Relaxed structures from a DFT study of F at the coincidence interface of Rh(111) with Ta-terminated WC-type TaN(0001)

They can include metastable forms and reference structures, such as a clean host or a free molecule. Learned potentials proposed many of the starting structures, and made any amorphous part.

A slab (FN39Rh96Ta52, net moment 3.3 μB), relaxed in r2SCAN with the first 42 atoms held:
188
Lattice="10.7495 0 0 -5.3747 9.3093 0 0 0 34.85" pbc="T T F"
N 0.803 2.876 13.643
N 3.677 3.555 13.647
N -1.272 5.027 13.647
N 1.627 5.719 13.626
N 4.501 6.427 13.643
N -0.423 7.855 13.643
N 2.477 8.576 13.647
N 10.725 0.002 13.669
N 2.876 0.699 13.669
N 5.783 1.403 13.678
N 8.663 2.167 13.678
N 6.561 4.279 13.678
N -3.345 7.148 13.669
Ta 4.581 0.181 15.133
Ta 7.5 0.917 15.143
Ta -0.427 1.738 15.133
Ta 2.408 2.373 15.134
Ta 5.281 3.034 15.143
Ta 8.224 3.897 15.143
Ta 0.376 4.587 15.11
Ta 3.234 5.202 15.11
Ta 6.103 5.931 15.133
Ta -1.661 6.716 15.134
Ta 1.272 7.369 15.11
Ta 4.135 8.069 15.134
Ta -3.747 8.822 15.115
Rh 1.627 5.719 17.247
Rh 1.612 1.021 17.314
Rh 0.365 3.272 17.317
Rh 3.107 3.513 17.302
Rh -1.023 5.542 17.302
Rh 4.377 5.85 17.317
Rh 0.139 8.036 17.317
Rh -2.434 8.082 17.314
Rh 2.798 8.104 17.302
Rh 5.704 8.055 17.314
Rh 9.627 0.943 17.37
Rh 4.24 1.18 17.37
Rh 7.139 5.726 17.37
Rh 6.875 1.106 17.512
Rh 8.373 3.261 17.512
Rh 5.757 3.482 17.512
Ta 4.521 0.229 6.504
Ta 7.415 0.946 6.505
Ta -0.441 1.661 6.504
Ta 2.454 2.377 6.503
Ta 5.349 3.093 6.505
Ta 8.241 3.809 6.505
Ta 0.386 4.525 6.5
Ta 3.282 5.241 6.5
Ta 6.175 5.957 6.504
Ta -1.681 6.674 6.503
Ta 1.214 7.391 6.5
Ta 4.108 8.107 6.503
Ta -3.748 8.822 6.505
N 2.868 0.705 7.97
N 5.762 1.422 7.971
N 8.656 2.139 7.971
N 0.8 2.854 7.968
N 3.695 3.569 7.968
N 6.588 4.287 7.971
N -1.269 5.003 7.968
N 1.627 5.719 7.964
N 4.522 6.436 7.968
N -3.335 7.152 7.97
N -0.441 7.868 7.968
N 2.455 8.585 7.968
N 5.349 9.301 7.97
Ta 4.522 0.228 9.37
Ta 7.417 0.946 9.371
Ta -0.44 1.663 9.37
Ta 2.455 2.376 9.367
Ta 5.348 3.092 9.371
Ta 8.241 3.81 9.371
Ta 0.386 4.526 9.363
Ta 3.281 5.241 9.363
Ta 6.174 5.958 9.37
Ta -1.682 6.674 9.367
Ta 1.215 7.391 9.363
Ta 4.109 8.107 9.367
Ta -3.748 8.822 9.37
N 2.87 0.704 10.811
N 5.765 1.421 10.813
N 8.655 2.143 10.812
N 0.8 2.855 10.804
N 3.696 3.566 10.805
N 6.585 4.285 10.812
N -1.272 5.005 10.805
N 1.627 5.719 10.796
N 4.521 6.435 10.804
N -3.337 7.151 10.811
N -0.44 7.867 10.804
N 2.458 8.588 10.805
N 5.349 9.303 10.811
Ta 2.456 2.373 12.246
Ta 0.384 4.53 12.235
Ta 3.279 5.237 12.235
Ta -1.685 6.675 12.246
Ta 1.219 7.391 12.235
Ta 4.111 8.11 12.246
Ta 4.528 0.224 12.25
Ta 7.423 0.948 12.256
Ta -0.439 1.67 12.25
Ta 5.347 3.086 12.256
Ta 8.236 3.815 12.256
Ta 6.167 5.955 12.25
Ta -3.748 8.822 12.251
Rh 0.277 0.278 19.592
Rh 2.966 0.302 19.59
Rh 5.604 0.266 19.64
Rh 8.291 0.28 19.635
Rh -1.011 2.58 19.639
Rh 1.669 2.636 19.6
Rh 4.334 2.671 19.633
Rh -2.364 4.9 19.634
Rh 0.314 4.92 19.602
Rh 2.975 4.983 19.599
Rh 5.668 5.004 19.642
Rh -1.062 7.226 19.601
Rh -3.732 7.27 19.592
Rh 1.593 7.257 19.601
Rh 4.277 7.297 19.599
Rh 7.003 2.617 19.703
Rh 0.302 1.827 21.804
Rh 2.98 1.844 21.802
Rh 5.65 1.844 21.832
Rh 8.351 1.83 21.83
Rh -1.041 4.148 21.813
Rh 1.642 4.163 21.8
Rh 4.327 4.191 21.813
Rh 7.012 4.176 21.831
Rh -2.402 6.487 21.805
Rh 0.272 6.483 21.8
Rh 2.966 6.51 21.78
Rh 5.665 6.517 21.803
Rh -3.746 8.823 21.792
Rh -1.08 8.814 21.802
Rh 1.601 8.821 21.814
Rh 4.31 8.829 21.804
Rh 1.634 1.064 24.011
Rh 4.313 1.058 24.009
Rh 7.005 1.055 24.016
Rh 9.699 1.058 24.013
Rh 0.3 3.397 24.009
Rh 2.977 3.397 24.004
Rh 5.655 3.402 24.016
Rh 8.354 3.393 24.006
Rh -1.05 5.719 24.008
Rh 1.637 5.723 23.992
Rh 4.309 5.731 24.002
Rh 6.996 5.729 24.014
Rh -2.403 8.044 24.011
Rh 0.285 8.039 24.006
Rh 2.971 8.041 23.998
Rh 5.658 8.049 24.011
Rh 0.288 0.29 26.19
Rh 2.972 0.288 26.191
Rh 5.658 0.288 26.183
Rh 8.349 0.315 26.229
Rh -1.056 2.618 26.173
Rh 1.633 2.615 26.186
Rh 4.316 2.614 26.183
Rh 7.005 2.617 26.174
Rh -2.402 4.946 26.173
Rh 0.265 4.931 26.227
Rh 2.973 4.946 26.178
Rh 5.682 4.932 26.231
Rh -3.747 7.274 26.189
Rh -1.061 7.271 26.186
Rh 1.629 7.27 26.178
Rh 4.315 7.275 26.181
Rh 0.316 1.828 28.333
Rh 2.979 1.841 28.345
Rh 5.639 1.825 28.33
Rh 1.648 4.168 28.34
Rh 4.307 4.171 28.339
Rh -2.4 6.524 28.334
Rh 0.295 6.505 28.34
Rh 2.975 6.497 28.333
Rh 5.654 6.508 28.343
Rh -3.743 8.823 28.347
Rh -1.053 8.82 28.344
Rh 1.626 8.81 28.339
Rh 4.325 8.814 28.345
Rh 8.352 1.804 28.355
Rh -1.021 4.186 28.353
Rh 6.973 4.189 28.358
F 8.343 3.394 29.916

A slab (FN39Rh95Ta52, net moment 3.3 μB), relaxed in r2SCAN with the first 42 atoms held:
187
Lattice="10.7495 0 0 -5.3747 9.3093 0 0 0 34.85" pbc="T T F"
N 0.803 2.876 13.643
N 3.677 3.555 13.647
N -1.272 5.027 13.647
N 1.627 5.719 13.626
N 4.501 6.427 13.643
N -0.423 7.855 13.643
N 2.477 8.576 13.647
N 10.725 0.002 13.669
N 2.876 0.699 13.669
N 5.783 1.403 13.678
N 8.663 2.167 13.678
N 6.561 4.279 13.678
N -3.345 7.148 13.669
Ta 4.581 0.181 15.133
Ta 7.5 0.917 15.143
Ta -0.427 1.738 15.133
Ta 2.408 2.373 15.134
Ta 5.281 3.034 15.143
Ta 8.224 3.897 15.143
Ta 0.376 4.587 15.11
Ta 3.234 5.202 15.11
Ta 6.103 5.931 15.133
Ta -1.661 6.716 15.134
Ta 1.272 7.369 15.11
Ta 4.135 8.069 15.134
Ta -3.747 8.822 15.115
Rh 1.627 5.719 17.247
Rh 1.612 1.021 17.314
Rh 0.365 3.272 17.317
Rh 3.107 3.513 17.302
Rh -1.023 5.542 17.302
Rh 4.377 5.85 17.317
Rh 0.139 8.036 17.317
Rh -2.434 8.082 17.314
Rh 2.798 8.104 17.302
Rh 5.704 8.055 17.314
Rh 9.627 0.943 17.37
Rh 4.24 1.18 17.37
Rh 7.139 5.726 17.37
Rh 6.875 1.106 17.512
Rh 8.373 3.261 17.512
Rh 5.757 3.482 17.512
Ta 4.521 0.229 6.504
Ta 7.415 0.946 6.505
Ta -0.441 1.661 6.504
Ta 2.454 2.376 6.503
Ta 5.349 3.093 6.505
Ta 8.241 3.809 6.505
Ta 0.386 4.525 6.5
Ta 3.281 5.241 6.5
Ta 6.175 5.957 6.504
Ta -1.681 6.674 6.503
Ta 1.214 7.391 6.5
Ta 4.108 8.107 6.503
Ta -3.748 8.822 6.505
N 2.868 0.705 7.97
N 5.762 1.422 7.971
N 8.656 2.139 7.971
N 0.8 2.854 7.968
N 3.695 3.569 7.968
N 6.588 4.287 7.971
N -1.269 5.003 7.968
N 1.627 5.719 7.964
N 4.522 6.436 7.968
N -3.335 7.152 7.97
N -0.441 7.868 7.968
N 2.455 8.585 7.968
N 5.349 9.3 7.97
Ta 4.522 0.228 9.37
Ta 7.417 0.946 9.371
Ta -0.44 1.663 9.37
Ta 2.455 2.376 9.367
Ta 5.348 3.092 9.371
Ta 8.241 3.81 9.371
Ta 0.386 4.526 9.363
Ta 3.281 5.241 9.363
Ta 6.174 5.957 9.37
Ta -1.682 6.674 9.367
Ta 1.215 7.391 9.363
Ta 4.109 8.107 9.367
Ta -3.748 8.822 9.37
N 2.87 0.704 10.811
N 5.765 1.421 10.812
N 8.655 2.143 10.812
N 0.8 2.855 10.804
N 3.696 3.566 10.805
N 6.585 4.285 10.812
N -1.272 5.005 10.805
N 1.627 5.719 10.796
N 4.521 6.435 10.804
N -3.337 7.151 10.811
N -0.44 7.867 10.804
N 2.458 8.588 10.805
N 5.349 9.303 10.811
Ta -0.439 1.67 12.25
Ta 2.456 2.373 12.246
Ta 0.384 4.53 12.235
Ta 3.279 5.237 12.235
Ta -1.685 6.675 12.246
Ta 1.219 7.39 12.235
Ta 4.111 8.11 12.246
Ta 4.528 0.224 12.25
Ta 7.423 0.948 12.256
Ta 5.347 3.086 12.256
Ta 8.236 3.815 12.256
Ta 6.167 5.955 12.25
Ta -3.748 8.822 12.251
Rh 0.278 0.277 19.59
Rh 2.966 0.301 19.59
Rh 5.606 0.267 19.643
Rh 8.289 0.28 19.635
Rh -1.01 2.579 19.64
Rh 1.67 2.636 19.596
Rh 4.336 2.671 19.633
Rh -2.364 4.9 19.634
Rh 0.316 4.92 19.597
Rh 2.976 4.982 19.597
Rh 5.668 5.005 19.64
Rh -1.061 7.225 19.598
Rh -3.731 7.271 19.59
Rh 1.592 7.256 19.597
Rh 4.278 7.297 19.597
Rh 7.004 2.618 19.715
Rh 0.308 1.825 21.798
Rh 2.977 1.842 21.799
Rh 5.644 1.842 21.838
Rh 8.357 1.828 21.837
Rh -1.039 4.149 21.81
Rh 1.646 4.165 21.794
Rh 4.326 4.194 21.809
Rh 7.012 4.183 21.835
Rh -2.402 6.491 21.803
Rh 0.274 6.483 21.795
Rh 2.97 6.509 21.795
Rh 5.664 6.521 21.802
Rh -3.745 8.821 21.799
Rh -1.083 8.811 21.8
Rh 1.604 8.817 21.805
Rh 4.316 8.825 21.799
Rh 1.635 1.058 24.015
Rh 4.314 1.056 24.002
Rh 7.005 1.06 24.024
Rh 9.702 1.063 24.001
Rh 0.297 3.389 24
Rh 2.977 3.392 23.998
Rh 5.656 3.396 24.013
Rh 8.359 3.391 24.014
Rh -1.053 5.72 24.005
Rh 1.632 5.722 23.992
Rh 4.314 5.731 24.006
Rh 7.004 5.723 24
Rh -2.401 8.046 24.021
Rh 0.288 8.044 23.995
Rh 2.97 8.052 23.993
Rh 5.661 8.052 24.019
Rh 0.318 0.276 26.232
Rh 2.945 0.275 26.234
Rh 5.649 0.285 26.173
Rh 8.363 0.286 26.172
Rh -1.051 2.609 26.173
Rh 1.634 2.602 26.184
Rh 4.314 2.609 26.172
Rh 7.005 2.627 26.175
Rh 0.287 4.943 26.173
Rh 2.975 4.944 26.173
Rh -2.405 4.962 26.185
Rh 5.665 4.96 26.186
Rh -3.745 7.302 26.203
Rh -1.08 7.268 26.211
Rh 1.63 7.27 26.175
Rh 4.342 7.268 26.212
Rh 5.661 1.836 28.327
Rh 8.358 1.841 28.327
Rh 0.274 1.878 28.315
Rh 2.997 1.875 28.318
Rh 7.007 4.134 28.312
Rh -1.049 4.165 28.331
Rh 1.636 4.168 28.335
Rh 4.318 4.166 28.332
Rh 0.295 6.492 28.331
Rh 2.971 6.495 28.33
Rh -1.006 8.829 28.318
Rh 1.633 8.828 28.328
Rh 4.274 8.834 28.318
Rh -2.384 6.504 28.357
Rh 5.643 6.508 28.363
F -3.744 6.818 29.926
